Relaxed structures from a DFT study of a Si dangling bond (backed by three Si) near the interface of HfSiO4 on Si(001)

They can include metastable forms and reference structures, such as a clean host or a free molecule. Learned potentials proposed many of the starting structures, and made any amorphous part.

A reaction's end (FH4Hf19O88Si123, net moment 1 μB), relaxed in r2SCAN:
235
Lattice="10.8885 0 0 0 10.8885 0 -1.2979 0.0441 32.6726" pbc="T T T"
O 9.252 1.447 0.136
O 1.215 3.954 0.057
O 3.601 6.833 0.068
Si 4.833 5.788 0.431
Si 5.633 10.26 0.435
Si 0.256 5.237 0.451
Si 8.107 2.515 0.628
Si 7.442 8.668 0.612
Si 10.355 0.364 0.683
Si 2.29 2.901 0.739
Si 2.556 7.939 0.718
Si 9.334 4.197 1.724
Si 6.486 1.252 1.759
Si 6.462 6.891 1.783
Si 3.849 9.546 1.843
Si 3.853 4.167 1.897
Si 9.197 9.585 1.874
Si 1.051 1.43 2.034
Si 1.112 6.74 2.054
Si 5.201 2.703 3.142
Si 7.898 5.508 3.079
Si 2.477 0.015 3.22
Si 10.568 8.19 3.212
Si 7.864 0.042 3.271
Si 10.589 2.863 3.279
Si 5.135 8.169 3.269
Si 2.515 5.445 3.378
Si 6.574 4.105 4.487
Si 3.816 1.403 4.567
Si 9.234 1.442 4.591
Si 9.201 6.836 4.556
Si 1.091 9.543 4.559
Si 6.509 9.55 4.611
Si 1.089 4.119 4.676
Si 3.833 6.846 4.686
Si 10.625 0.051 5.906
Si 7.889 2.789 5.943
Si 5.229 5.448 5.931
Si 5.157 0.044 5.95
Si 2.454 2.728 5.972
Si 10.587 5.509 5.95
Si 2.436 8.216 5.976
Si 7.875 8.188 5.954
Si 1.086 1.374 7.326
Si 6.53 1.413 7.29
Si 3.834 4.113 7.288
Si 9.251 4.134 7.323
Si 6.543 6.819 7.335
Si 1.065 6.856 7.31
Si 3.801 9.579 7.332
Si 9.263 9.572 7.269
Si 7.897 0.038 8.628
Si 2.456 5.486 8.627
Si 2.444 0.036 8.706
Si -0.273 2.759 8.672
Si 5.184 2.769 8.658
Si 7.904 5.479 8.708
Si -0.279 8.225 8.656
Si 5.167 8.197 8.677
Si 3.837 1.42 10.02
Si 9.229 1.392 10.015
Si 1.12 4.13 10.008
Si 3.786 6.836 10.028
Si 9.267 6.872 10.033
Si 1.076 9.547 10.048
Si 6.556 9.569 10.018
Si 6.523 4.115 10.054
Si -0.302 0.029 11.367
Si 5.199 0.057 11.367
Si 7.863 2.725 11.405
Si 2.506 2.798 11.374
Si -0.236 5.509 11.353
Si 5.154 5.492 11.396
Si 2.437 8.186 11.416
Si 7.904 8.214 11.408
Si 1.119 1.398 12.626
Si 9.267 4.136 12.647
Si 6.51 6.857 12.748
Si 3.843 9.581 12.704
Si 6.5 1.38 12.826
Si 3.843 4.141 12.815
Si 1.088 6.823 12.806
Si 9.249 9.582 12.789
Si -0.211 2.781 13.923
Si 2.458 0.061 14.003
Si 7.88 5.433 14.021
Si -0.291 8.198 14.145
Si 5.189 8.279 14.124
Si 5.163 2.762 14.227
Si 2.48 5.492 14.191
Si 7.866 10.901 14.188
Si 9.336 1.472 15.286
Si 1.071 4.056 15.42
Si 9.123 6.853 15.408
Si 1.173 9.579 15.403
Si 3.678 1.402 15.508
Si 6.634 4.085 15.542
Si 3.865 6.902 15.521
Si 6.538 9.547 15.659
Si -0.119 0.206 16.598
Si -0.484 5.327 16.577
Si 5.694 5.939 16.614
Si 8.379 2.986 16.791
Si 7.375 7.623 16.841
Si 2.754 8.539 16.832
Si 4.907 10.812 16.828
Si 2.02 2.46 16.897
O 9.373 4.228 17.243
O 0.903 1.285 17.373
O 3.872 9.646 17.519
H 9.983 10.345 17.608
O 0.331 6.208 17.666
O 5.351 0.837 18.122
O 8.21 2.063 18.096
F 5.304 5.554 18.121
O 2.098 8.208 18.295
O 2.376 2.984 18.385
O 7.639 7.621 18.457
Hf 0.576 7.174 19.323
O 3.134 0.631 19.621
Si 4.764 0.996 19.617
H 7.337 5.282 19.559
O -0.339 0.432 19.836
O 9.89 8.541 19.777
Hf 3.187 9.403 19.92
Hf 8.824 1.705 19.955
Hf 1.502 2.076 19.98
O 9.825 5.874 20.006
O -0.133 3.239 20.142
O 4.136 7.722 20.153
O 7.495 0.37 20.292
O 5.066 2.433 20.267
O 4.289 5.027 20.335
Hf 8.201 7.239 20.332
O 1.247 9.205 20.342
O 8.313 3.639 20.446
O 1.919 6.253 20.354
Si -0.26 9.823 20.512
O 5.181 10.523 20.47
Si 9.717 4.38 20.721
Si 3.485 6.357 20.788
O 2.668 3.133 21.119
Si 4.208 3.593 21.055
O 7.559 8.954 21.247
Si 6.605 10.34 21.433
O 7.002 6.218 21.697
O 1.36 0.928 21.89
O 9.311 1.653 22.1
O 3.148 9.755 22.066
O -0.657 9.889 22.074
O 9.952 4.714 22.297
O 9.262 7.333 22.327
O 3.574 6.561 22.37
O 4.873 3.853 22.545
O 6.899 0.554 22.642
O 5.719 9.237 22.611
Si 2.64 0.288 22.727
O 3.809 1.343 22.94
Si 7.998 1.657 23.118
Si 9.642 6.021 23.218
Hf 7.325 7.988 23.181
Hf -0.206 0.38 23.318
Hf 4.117 8.188 23.345
O 7.322 3.1 23.372
Hf 6.529 5.028 23.359
O 5.719 6.964 23.925
O 2.061 8.001 24.039
O 8.24 5.876 24.063
O 1.824 10.896 24.113
Hf 4.544 2.663 24.231
O 0.028 6.188 24.175
O 8.884 0.983 24.348
O 7.84 9.121 24.651
Si 1.322 6.817 24.887
O 5.661 1.282 25.027
O -0.253 10.013 24.964
O 5.6 4.369 25.19
O 2.421 5.662 25.219
O 3.959 9.215 25.176
O 2.979 3.105 25.352
Hf 1.725 9.426 25.735
Hf 8.839 10.309 25.796
Si 2.505 4.391 26.219
O 0.94 7.672 26.211
Si 5.896 1.084 26.592
Si 4.516 9.259 26.701
O 7.435 0.674 26.924
O -1.067 1.178 26.949
O 1.045 4.286 26.944
O 5.642 8.154 27.07
O 5.053 10.717 27.105
Hf 5.695 4.413 27.23
O 1.197 10.632 27.226
O 5.604 2.482 27.311
O 8.965 9.166 27.407
O 3.569 4.612 27.456
O 3.147 9.089 27.533
O 7.614 4.711 27.74
Si 0.198 0.781 27.817
O 1.122 2.021 28.397
Si 5.792 7.647 28.63
Hf 8.399 1.099 28.679
O 5.179 6.141 28.655
Hf 0.587 4.097 28.79
O 9.559 3.209 28.893
Si 8.463 8.891 28.909
Si 8.637 4.602 28.99
O 7.375 7.677 29.008
O 3.529 0.849 29.057
O -0.933 5.614 29.062
O -0.598 0.306 29.184
O 5.24 3.805 29.546
O 7.832 10.269 29.47
Si 2.303 1.699 29.576
O 1.612 5.72 29.646
O 4.899 8.567 29.593
Hf 3.668 5.047 29.703
Hf 3.342 9.781 29.661
O 7.165 2.077 29.787
O -1.093 8.513 29.822
O 2.399 3.311 29.898
O 1.61 8.777 29.926
O 7.713 4.556 30.333
Si 6.54 3.403 30.43
Hf 0.172 7.024 30.395
O 1.57 0.674 30.609
Hf 0.19 10.106 30.737
O 3.98 5.393 31.589
O 3.85 10.274 31.559
O -0.957 6.112 31.721
H 6.571 8.308 31.916
O 6.106 3.199 31.965
O -1.044 10.802 32.042
O 0.4 8.433 32.059
H 1.7 2.241 32.323

A reaction's end (FH3Hf19O88Si123), relaxed in r2SCAN:
234
Lattice="10.8885 0 0 0 10.8885 0 -1.2979 0.0441 32.6726" pbc="T T T"
O 9.253 1.439 0.136
O 1.216 3.946 0.058
O 3.601 6.825 0.069
Si 4.834 5.781 0.43
Si 5.634 10.253 0.436
Si 0.257 5.229 0.452
Si 8.11 2.508 0.628
Si 7.442 8.66 0.613
Si 10.357 0.357 0.685
Si 2.29 2.892 0.74
Si 2.557 7.933 0.719
Si 9.336 4.189 1.726
Si 6.489 1.244 1.76
Si 6.463 6.882 1.784
Si 3.851 9.538 1.845
Si 3.855 4.158 1.896
Si 9.198 9.577 1.874
Si 1.051 1.422 2.038
Si 1.113 6.732 2.055
Si 5.202 2.694 3.143
Si 7.899 5.499 3.08
Si 2.478 0.006 3.222
Si 10.569 8.182 3.214
Si 7.866 0.033 3.272
Si 10.59 2.855 3.283
Si 5.136 8.16 3.272
Si 2.517 5.436 3.378
Si 6.575 4.095 4.489
Si 3.818 1.394 4.569
Si 9.236 1.432 4.594
Si 9.203 6.827 4.558
Si 1.093 9.533 4.561
Si 6.512 9.54 4.613
Si 1.092 4.11 4.678
Si 3.835 6.835 4.689
Si 10.626 0.041 5.909
Si 7.89 2.778 5.945
Si 5.231 5.437 5.934
Si 5.159 0.033 5.952
Si 2.456 2.718 5.975
Si 10.589 5.499 5.953
Si 2.437 8.205 5.978
Si 7.877 8.177 5.957
Si 1.088 1.363 7.329
Si 6.532 1.402 7.293
Si 3.836 4.101 7.292
Si 9.253 4.123 7.325
Si 1.067 6.845 7.313
Si 6.545 6.807 7.338
Si 3.803 9.568 7.335
Si 9.265 9.561 7.273
Si 7.897 0.025 8.632
Si 2.458 5.474 8.63
Si 2.446 0.024 8.709
Si -0.272 2.748 8.675
Si 5.186 2.756 8.662
Si 7.906 5.467 8.711
Si -0.277 8.213 8.66
Si 5.168 8.185 8.68
Si 3.839 1.405 10.025
Si 9.23 1.379 10.018
Si 1.121 4.118 10.01
Si 3.788 6.823 10.032
Si 9.269 6.859 10.037
Si 6.557 9.555 10.022
Si 6.525 4.102 10.058
Si 1.079 9.535 10.053
Si -0.302 0.015 11.37
Si 5.199 0.039 11.373
Si 7.864 2.71 11.408
Si 2.508 2.785 11.376
Si -0.234 5.495 11.357
Si 5.155 5.479 11.4
Si 2.44 8.173 11.422
Si 7.904 8.201 11.411
Si 1.121 1.384 12.627
Si 9.269 4.122 12.649
Si 3.847 9.563 12.716
Si 6.501 1.362 12.83
Si 3.843 4.127 12.818
Si 1.09 6.809 12.81
Si 6.511 6.843 12.754
Si 9.249 9.567 12.793
Si -0.21 2.765 13.924
Si 2.458 0.047 14.005
Si 7.881 5.417 14.022
Si -0.291 8.184 14.149
Si 5.191 8.257 14.141
Si 5.163 2.744 14.226
Si 2.482 5.478 14.197
Si 7.865 10.881 14.197
Si 9.337 1.455 15.286
Si 1.071 4.042 15.42
Si 9.124 6.836 15.412
Si 1.172 9.566 15.403
Si 3.679 1.387 15.511
Si 6.635 4.066 15.536
Si 3.865 6.879 15.543
Si 6.541 9.526 15.678
Si -0.118 0.193 16.601
Si -0.484 5.309 16.581
Si 5.698 5.907 16.629
Si 8.377 2.97 16.788
Si 2.75 8.527 16.836
Si 4.904 10.797 16.834
Si 2.019 2.449 16.898
Si 7.374 7.589 16.852
O 9.371 4.212 17.242
O 0.905 1.272 17.372
O 3.865 9.635 17.527
H 9.985 10.335 17.614
O 0.328 6.19 17.674
O 5.343 0.829 18.124
O 8.205 2.047 18.091
F 5.367 5.508 18.144
O 2.081 8.204 18.296
O 2.365 2.982 18.386
O 7.626 7.543 18.474
Hf 0.558 7.178 19.318
O 3.122 0.635 19.621
Si 4.753 0.999 19.617
O -0.341 0.451 19.839
O 9.881 8.564 19.772
Hf 3.175 9.409 19.918
Hf 8.81 1.724 19.958
Hf 1.484 2.083 19.983
O 9.781 5.885 19.994
O -0.144 3.258 20.137
O 4.114 7.725 20.16
O 7.479 0.387 20.3
O 5.051 2.439 20.258
O 4.256 5.033 20.328
O 1.24 9.216 20.34
O 8.297 3.637 20.449
O 1.889 6.264 20.365
Hf 8.204 7.28 20.354
Si -0.262 9.842 20.512
O 5.171 10.531 20.477
Si 9.689 4.389 20.713
Si 3.459 6.36 20.792
Si 4.192 3.598 21.046
O 2.655 3.134 21.123
O 7.565 8.98 21.262
Si 6.595 10.359 21.443
O 7.015 6.218 21.654
O 1.355 0.933 21.895
O 9.311 1.655 22.107
O 3.14 9.759 22.068
O -0.659 9.899 22.074
O 9.941 4.732 22.287
O 9.265 7.355 22.335
O 3.556 6.559 22.374
O 4.87 3.859 22.532
O 5.714 9.244 22.613
Si 2.636 0.294 22.73
O 6.892 0.567 22.654
O 3.807 1.346 22.939
Si 7.998 1.666 23.123
Si 9.637 6.034 23.214
Hf 7.322 7.999 23.192
Hf -0.21 0.387 23.321
Hf 6.526 5.033 23.328
Hf 4.106 8.193 23.336
O 7.324 3.111 23.369
O 5.715 6.961 23.901
O 8.226 5.896 24.048
O 2.05 8.005 24.038
O 1.823 10.901 24.118
Hf 4.547 2.671 24.224
O 0.017 6.191 24.179
O 8.881 0.992 24.355
O 7.824 9.133 24.661
Si 1.315 6.819 24.887
O 5.665 1.292 25.023
O -0.259 10.015 24.965
O 5.604 4.377 25.176
O 2.414 5.664 25.216
O 3.957 9.208 25.171
O 2.982 3.11 25.347
Hf 1.722 9.427 25.735
Hf 8.838 10.317 25.8
Si 2.505 4.393 26.215
O 0.937 7.673 26.213
Si 5.894 1.091 26.588
Si 4.516 9.26 26.696
O 7.432 0.682 26.928
O 1.047 4.283 26.944
O -1.069 1.176 26.953
O 5.642 8.156 27.067
O 5.052 10.719 27.093
Hf 5.695 4.419 27.216
O 1.191 10.624 27.232
O 5.598 2.489 27.306
O 3.571 4.617 27.45
O 8.964 9.171 27.41
O 3.147 9.092 27.529
O 7.614 4.71 27.736
Si 0.195 0.778 27.823
O 1.122 2.017 28.396
Si 5.792 7.647 28.627
Hf 8.396 1.098 28.684
O 5.181 6.14 28.65
Hf 0.587 4.094 28.789
O 9.557 3.207 28.893
Si 8.462 8.892 28.911
Si 8.635 4.601 28.987
O 7.375 7.676 29.005
O 3.534 0.847 29.054
O -0.934 5.612 29.06
O -0.6 0.307 29.19
O 5.238 3.804 29.548
O 7.83 10.267 29.475
Si 2.306 1.696 29.572
O 1.61 5.716 29.646
O 4.898 8.566 29.59
Hf 3.67 5.046 29.699
Hf 3.342 9.78 29.662
O 7.162 2.076 29.788
O -1.093 8.511 29.823
O 2.401 3.308 29.894
O 1.611 8.772 29.926
O 7.711 4.556 30.33
Si 6.538 3.403 30.431
Hf 0.171 7.019 30.396
O 1.576 0.666 30.603
Hf 0.192 10.101 30.737
O 3.981 5.391 31.587
O 3.851 10.268 31.559
O -0.955 6.104 31.722
H 6.57 8.301 31.916
O 6.108 3.197 31.968
O -1.038 10.797 32.045
O 0.401 8.427 32.059
H 1.697 2.229 32.324

A reaction's end (FH4Hf19O88Si123, net moment 1 μB), relaxed in HSE06:
235
Lattice="10.8885 0 0 0 10.8885 0 -1.2979 0.0441 32.6726" pbc="T T T"
O 1.194 3.951 0.101
O 3.595 6.828 0.097
O 9.25 1.439 0.165
Si 0.244 5.239 0.476
Si 4.823 5.782 0.452
Si 5.621 10.259 0.462
Si 8.106 2.509 0.639
Si 7.425 8.671 0.649
Si 10.35 0.356 0.707
Si 2.55 7.935 0.736
Si 2.274 2.902 0.77
Si 9.321 4.197 1.741
Si 6.478 1.254 1.773
Si 6.447 6.888 1.807
Si 3.84 4.168 1.92
Si 3.838 9.543 1.865
Si 9.183 9.589 1.903
Si 1.038 1.427 2.061
Si 1.099 6.745 2.073
Si 7.885 5.507 3.096
Si 2.466 0.013 3.24
Si 5.191 2.702 3.158
Si 10.555 8.192 3.233
Si 7.849 0.047 3.29
Si 10.573 2.865 3.296
Si 5.12 8.167 3.288
Si 2.502 5.449 3.396
Si 6.56 4.106 4.502
Si 3.804 1.405 4.581
Si 9.218 1.447 4.607
Si 9.187 6.836 4.571
Si 1.077 9.544 4.576
Si 6.494 9.552 4.624
Si 1.074 4.122 4.689
Si 3.817 6.849 4.704
Si 10.609 0.055 5.917
Si 5.215 5.451 5.941
Si 5.141 0.045 5.961
Si 2.44 2.731 5.981
Si 7.873 2.792 5.958
Si 10.571 5.51 5.962
Si 2.419 8.219 5.991
Si 7.859 8.191 5.964
Si 1.069 1.379 7.333
Si 6.512 1.416 7.3
Si 3.817 4.118 7.293
Si 9.234 4.139 7.333
Si 6.526 6.824 7.343
Si 1.046 6.859 7.32
Si 3.783 9.584 7.342
Si 9.245 9.577 7.276
Si 7.878 0.04 8.633
Si 2.439 5.489 8.631
Si 2.425 0.042 8.71
Si -0.29 2.764 8.677
Si 5.166 2.775 8.66
Si 7.887 5.485 8.713
Si -0.3 8.229 8.66
Si 5.149 8.203 8.683
Si 3.816 1.43 10.019
Si 9.208 1.398 10.015
Si 1.101 4.137 10.01
Si 3.767 6.841 10.029
Si 9.246 6.879 10.038
Si 1.055 9.553 10.047
Si 6.536 9.574 10.024
Si 6.503 4.121 10.054
Si -0.326 0.033 11.361
Si 5.179 0.072 11.363
Si 7.845 2.734 11.402
Si 2.487 2.807 11.374
Si -0.256 5.515 11.352
Si 5.134 5.497 11.393
Si 2.417 8.194 11.409
Si 7.877 8.213 11.412
Si 1.094 1.405 12.615
Si 9.243 4.147 12.644
Si 3.821 9.594 12.688
Si 6.478 1.396 12.823
Si 3.825 4.149 12.812
Si 1.07 6.831 12.798
Si 6.482 6.855 12.755
Si 9.223 9.587 12.781
Si -0.238 2.787 13.908
Si 2.434 0.067 13.982
Si 7.843 5.427 14.03
Si -0.317 8.201 14.129
Si 5.154 8.281 14.11
Si 5.144 2.779 14.229
Si 2.461 5.499 14.182
Si 7.837 10.906 14.174
Si 9.301 1.483 15.267
Si 1.047 4.063 15.401
Si 9.094 6.858 15.389
Si 1.142 9.59 15.376
Si 3.655 1.405 15.485
Si 3.837 6.914 15.515
Si 6.597 4.1 15.573
Si 6.502 9.547 15.629
Si -0.148 0.218 16.567
Si -0.511 5.332 16.552
Si 5.685 6 16.569
Si 8.356 2.989 16.79
Si 7.372 7.662 16.831
Si 2.717 8.553 16.81
Si 4.878 10.811 16.804
Si 1.996 2.457 16.862
O 9.351 4.234 17.212
O 0.883 1.29 17.329
O 3.833 9.661 17.505
H 9.967 10.362 17.588
O 0.3 6.202 17.656
O 5.345 0.825 18.099
O 8.231 2.067 18.099
O 2.063 8.221 18.274
O 2.369 2.967 18.351
O 7.757 7.79 18.404
F 6.734 5.619 19.311
Hf 0.59 7.137 19.309
O 3.159 0.642 19.629
Si 4.792 0.989 19.601
H 5.892 5.391 19.742
O -0.317 0.394 19.837
O 9.928 8.494 19.807
Hf 8.85 1.68 19.948
Hf 3.194 9.412 19.89
Hf 1.54 2.108 19.983
O 9.789 5.841 19.987
O 4.171 7.723 20.035
O -0.108 3.235 20.142
O 5.103 2.435 20.235
O 7.513 0.355 20.286
O 4.462 5.058 20.258
O 2.001 6.193 20.26
Hf 8.174 7.216 20.275
O 1.279 9.172 20.356
O 8.338 3.578 20.485
Si -0.229 9.79 20.518
O 5.204 10.523 20.456
Si 9.714 4.354 20.721
Si 3.542 6.38 20.709
Si 4.279 3.604 21.03
O 2.727 3.228 21.059
O 7.564 8.925 21.216
Si 6.629 10.326 21.415
O 7.023 6.224 21.757
O 1.398 0.959 21.879
O 3.183 9.766 22.047
O 9.334 1.625 22.105
O -0.61 9.877 22.079
O 9.983 4.71 22.285
O 3.64 6.595 22.28
O 9.27 7.316 22.302
O 4.915 3.877 22.517
O 6.929 0.524 22.636
O 5.743 9.223 22.595
Si 2.672 0.296 22.707
O 3.824 1.369 22.916
Si 8.019 1.633 23.117
Si 9.671 6.02 23.198
Hf 7.352 7.975 23.158
Hf -0.18 0.381 23.31
O 7.323 3.064 23.383
Hf 6.583 5.024 23.391
Hf 4.156 8.184 23.353
O 5.741 6.964 23.936
O 2.115 7.981 24.033
O 8.293 5.857 24.077
O 0.069 6.197 24.133
O 1.852 10.892 24.086
Hf 4.573 2.671 24.218
O 8.907 0.966 24.346
O 7.893 9.091 24.639
Si 1.349 6.814 24.875
O 5.642 1.271 25.034
O -0.224 10.026 24.959
O 5.623 4.361 25.193
O 2.434 5.655 25.225
O 3.976 9.221 25.185
O 3.012 3.114 25.339
Hf 1.741 9.432 25.721
Hf 8.86 10.289 25.79
Si 2.526 4.383 26.22
O 0.952 7.678 26.182
Si 5.906 1.074 26.592
Si 4.516 9.264 26.715
O 7.444 0.651 26.909
O 1.072 4.264 26.944
O -1.064 1.166 26.959
O 5.632 8.152 27.084
O 5.06 10.717 27.121
Hf 5.708 4.405 27.244
O 1.208 10.646 27.201
O 5.642 2.475 27.311
O 8.977 9.158 27.413
O 3.587 4.602 27.457
O 3.144 9.099 27.536
Si 0.206 0.771 27.821
O 7.625 4.713 27.75
O 1.119 2.01 28.413
Si 5.786 7.644 28.639
Hf 8.407 1.087 28.67
O 5.178 6.136 28.666
Hf 0.595 4.09 28.787
O 9.568 3.203 28.886
Si 8.469 8.884 28.91
Si 8.646 4.589 28.995
O 7.37 7.683 29.009
O 3.516 0.838 29.087
O -0.924 5.598 29.076
O -0.59 0.289 29.182
O 7.845 10.263 29.468
Si 2.291 1.69 29.597
O 5.257 3.806 29.552
O 4.891 8.556 29.603
Hf 3.673 5.035 29.722
O 1.614 5.71 29.654
Hf 3.343 9.775 29.689
O 7.18 2.071 29.78
O -1.095 8.499 29.832
O 2.398 3.302 29.901
O 1.604 8.785 29.941
O 7.727 4.54 30.337
Si 6.555 3.389 30.433
Hf 0.169 7.013 30.413
O 1.555 0.676 30.632
Hf 0.178 10.1 30.755
O 3.963 5.383 31.609
O 3.844 10.263 31.585
O -0.95 6.103 31.742
O 6.12 3.182 31.965
H 6.556 8.315 31.955
O 0.405 8.424 32.068
O -1.049 10.787 32.071
H 1.675 2.248 32.345

A reaction's end (FH4Hf19O88Si123, net moment 1 μB), relaxed in HSE06:
235
Lattice="10.8885 0 0 0 10.8885 0 -1.2979 0.0441 32.6726" pbc="T T T"
O 1.205 3.952 0.097
O 3.604 6.831 0.101
O 9.256 1.441 0.165
Si 4.831 5.784 0.449
Si 0.251 5.236 0.477
Si 5.628 10.258 0.46
Si 8.112 2.51 0.641
Si 7.434 8.671 0.645
Si 10.355 0.357 0.71
Si 2.554 7.936 0.735
Si 2.283 2.901 0.766
Si 9.332 4.194 1.742
Si 6.488 1.25 1.773
Si 6.458 6.887 1.803
Si 3.851 4.166 1.916
Si 3.847 9.54 1.864
Si 9.191 9.586 1.901
Si 1.048 1.426 2.059
Si 1.109 6.741 2.072
Si 7.897 5.506 3.093
Si 2.477 0.011 3.237
Si 5.201 2.7 3.155
Si 10.565 8.189 3.23
Si 7.86 0.043 3.289
Si 10.585 2.862 3.296
Si 5.132 8.164 3.285
Si 2.514 5.445 3.393
Si 6.573 4.102 4.497
Si 3.817 1.401 4.578
Si 9.232 1.442 4.604
Si 9.2 6.833 4.568
Si 1.09 9.54 4.572
Si 6.507 9.547 4.623
Si 1.088 4.117 4.687
Si 3.831 6.843 4.7
Si 10.624 0.05 5.912
Si 5.229 5.444 5.937
Si 5.156 0.041 5.958
Si 2.454 2.726 5.978
Si 7.888 2.788 5.952
Si 10.586 5.507 5.958
Si 2.434 8.214 5.985
Si 7.874 8.185 5.962
Si 1.085 1.372 7.329
Si 6.529 1.411 7.295
Si 3.834 4.111 7.29
Si 9.25 4.132 7.328
Si 6.542 6.815 7.338
Si 1.065 6.854 7.315
Si 3.8 9.577 7.337
Si 9.263 9.57 7.272
Si 7.897 0.035 8.627
Si 2.457 5.483 8.626
Si 2.443 0.034 8.706
Si -0.273 2.757 8.671
Si 5.184 2.767 8.657
Si 7.904 5.477 8.708
Si -0.28 8.224 8.655
Si 5.166 8.195 8.676
Si 3.836 1.418 10.015
Si 9.229 1.389 10.01
Si 1.121 4.127 10.001
Si 3.786 6.834 10.024
Si 9.268 6.87 10.028
Si 1.076 9.545 10.045
Si 6.557 9.565 10.012
Si 6.523 4.112 10.05
Si -0.234 5.505 11.34
Si -0.303 0.027 11.359
Si 5.199 0.053 11.355
Si 7.863 2.721 11.396
Si 2.507 2.797 11.367
Si 5.154 5.49 11.387
Si 2.438 8.184 11.408
Si 7.904 8.212 11.398
Si 1.119 1.396 12.615
Si 9.269 4.135 12.631
Si 6.511 6.855 12.735
Si 3.846 9.58 12.69
Si 6.498 1.374 12.812
Si 3.844 4.139 12.803
Si 1.088 6.817 12.79
Si 9.248 9.579 12.777
Si -0.213 2.78 13.907
Si 2.463 0.06 13.985
Si 7.882 5.43 14.001
Si -0.291 8.192 14.123
Si 5.192 8.277 14.107
Si 5.165 2.759 14.208
Si 2.482 5.49 14.174
Si 7.86 10.893 14.173
Si 9.33 1.467 15.261
Si 1.073 4.056 15.399
Si 9.122 6.85 15.386
Si 1.176 9.57 15.37
Si 3.683 1.402 15.49
Si 6.642 4.08 15.515
Si 3.868 6.903 15.498
Si 6.536 9.537 15.647
Si -0.119 0.197 16.554
Si -0.484 5.326 16.552
Si 5.697 5.931 16.582
Si 8.382 2.981 16.771
Si 7.378 7.614 16.828
Si 2.756 8.541 16.811
Si 4.905 10.81 16.814
Si 2.015 2.451 16.869
O 9.374 4.225 17.203
O 0.908 1.271 17.311
O 3.866 9.651 17.497
H 9.995 10.343 17.577
O 0.317 6.204 17.651
O 5.347 0.828 18.112
O 8.221 2.076 18.087
F 5.294 5.519 18.076
O 2.1 8.208 18.27
O 2.351 2.965 18.363
O 7.655 7.611 18.439
Hf 0.588 7.173 19.299
O 3.144 0.639 19.619
Si 4.773 1 19.609
H 7.328 5.282 19.553
O -0.34 0.433 19.822
O 9.905 8.541 19.766
Hf 8.827 1.712 19.948
Hf 3.194 9.411 19.909
Hf 1.517 2.09 19.986
O 9.832 5.877 20.003
O -0.124 3.242 20.148
O 4.137 7.729 20.127
O 7.493 0.384 20.291
O 5.07 2.44 20.251
O 4.306 5.04 20.337
O 1.933 6.259 20.328
Hf 8.215 7.25 20.322
O 1.257 9.212 20.316
O 8.329 3.642 20.445
Si -0.247 9.826 20.495
O 5.188 10.532 20.466
Si 9.727 4.385 20.719
Si 3.493 6.37 20.771
Si 4.225 3.603 21.048
O 2.687 3.148 21.11
O 7.564 8.961 21.237
Si 6.612 10.347 21.428
O 7.025 6.228 21.694
O 1.367 0.936 21.884
O 9.314 1.647 22.096
O 3.154 9.764 22.059
O -0.636 9.892 22.055
O 9.963 4.725 22.292
O 3.577 6.593 22.348
O 9.269 7.34 22.32
O 4.889 3.854 22.538
O 6.909 0.552 22.642
O 5.728 9.24 22.604
Si 2.642 0.293 22.721
O 3.8 1.351 22.951
Si 8.006 1.656 23.116
Si 9.65 6.031 23.209
Hf 7.334 7.992 23.17
Hf -0.204 0.378 23.308
Hf 4.127 8.197 23.348
O 7.334 3.098 23.367
Hf 6.547 5.029 23.353
O 5.728 6.965 23.907
O 8.252 5.883 24.055
O 2.076 7.998 24.051
O 1.819 10.893 24.099
Hf 4.543 2.675 24.23
O 0.036 6.198 24.163
O 8.893 0.982 24.342
O 7.858 9.112 24.649
Si 1.322 6.822 24.891
O 5.654 1.298 25.033
O -0.254 10.023 24.958
O 5.613 4.372 25.184
O 2.412 5.666 25.235
O 3.954 9.22 25.188
O 2.985 3.12 25.355
Hf 1.718 9.433 25.73
Hf 8.839 10.307 25.795
Si 2.507 4.395 26.23
O 0.93 7.682 26.203
Si 5.895 1.092 26.592
Si 4.502 9.274 26.714
O 7.429 0.667 26.923
O 9.81 1.175 26.965
O 1.056 4.277 26.959
O 5.621 8.166 27.084
O 5.043 10.732 27.104
Hf 5.698 4.419 27.23
O 1.187 10.648 27.21
O 5.62 2.491 27.312
O 8.963 9.174 27.416
O 3.576 4.615 27.46
O 3.135 9.11 27.543
O 7.615 4.716 27.749
Si 0.19 0.779 27.827
O 1.109 2.015 28.416
Si 5.778 7.652 28.637
Hf 8.394 1.095 28.681
O 5.172 6.143 28.66
Hf 0.582 4.093 28.799
O 9.554 3.208 28.894
Si 8.458 8.893 28.914
Si 8.633 4.595 28.996
O 7.361 7.69 29.008
O 3.513 0.844 29.085
O -0.936 5.603 29.079
O -0.602 0.3 29.191
O 7.835 10.269 29.478
Si 2.286 1.694 29.594
O 5.244 3.812 29.561
O 4.883 8.561 29.605
Hf 3.667 5.041 29.718
O 1.603 5.713 29.662
Hf 3.335 9.781 29.689
O 7.166 2.078 29.788
O -1.103 8.505 29.832
O 2.391 3.306 29.902
O 1.598 8.787 29.941
O 7.714 4.55 30.338
Si 6.543 3.398 30.439
Hf 0.159 7.016 30.413
O 1.555 0.674 30.627
Hf 0.175 10.101 30.752
O 3.965 5.389 31.605
O 3.845 10.269 31.585
O -0.955 6.103 31.745
O 6.12 3.189 31.974
H 6.567 8.314 31.951
O 0.406 8.423 32.069
O -1.045 10.787 32.074
H 1.683 2.246 32.341
